Relaxed structures: TaTe2

The crystal structure of TaTe2 was changed from P63/mmc to pyrite or octahedral (1T). The composition was held, and the atoms and the lattice relaxed within each structure's symmetry.

TaTe2 (P63/mmc), relaxed in rev-vdW-DF2 (VASP):
{"group": "P6_3/mmc", "cell": {"a": 3.681, "c": 27.215}, "sites": [["Ta", "2a", 0, 0, 0], ["Ta", "2b", 0, 0, 0.25], ["Te", "4f", "1/3", "2/3", 0.0672], ["Te", "4f", "1/3", "2/3", 0.683]]}

TaTe2 (P63/mmc), relaxed in BEEF-vdW (VASP):
{"group": "P6_3/mmc", "cell": {"a": 3.711, "c": 28.608}, "sites": [["Ta", "2a", 0, 0, 0], ["Ta", "2b", 0, 0, 0.25], ["Te", "4f", "1/3", "2/3", 0.0641], ["Te", "4f", "1/3", "2/3", 0.686]]}

TaTe2 (Pa-3), unstable to distortion according to a learned potential, relaxed in r2SCAN+rVV10 (VASP):
{"group": "Pa-3", "cell": {"a": 6.836}, "sites": [["Ta", "4a", 0, 0, 0], ["Te", "8c", 0.1408, 0.6408, 0.8592]]}

TaTe2 (Pa-3), unstable to distortion according to a learned potential, relaxed in rev-vdW-DF2 (VASP):
{"group": "Pa-3", "cell": {"a": 6.846}, "sites": [["Ta", "4a", 0, 0, 0], ["Te", "8c", 0.1407, 0.6407, 0.8593]]}

TaTe2 (Pa-3), unstable to distortion according to a learned potential, relaxed in BEEF-vdW (VASP):
{"group": "Pa-3", "cell": {"a": 6.912}, "sites": [["Ta", "4a", 0, 0, 0], ["Te", "8c", 0.1416, 0.6416, 0.8584]]}
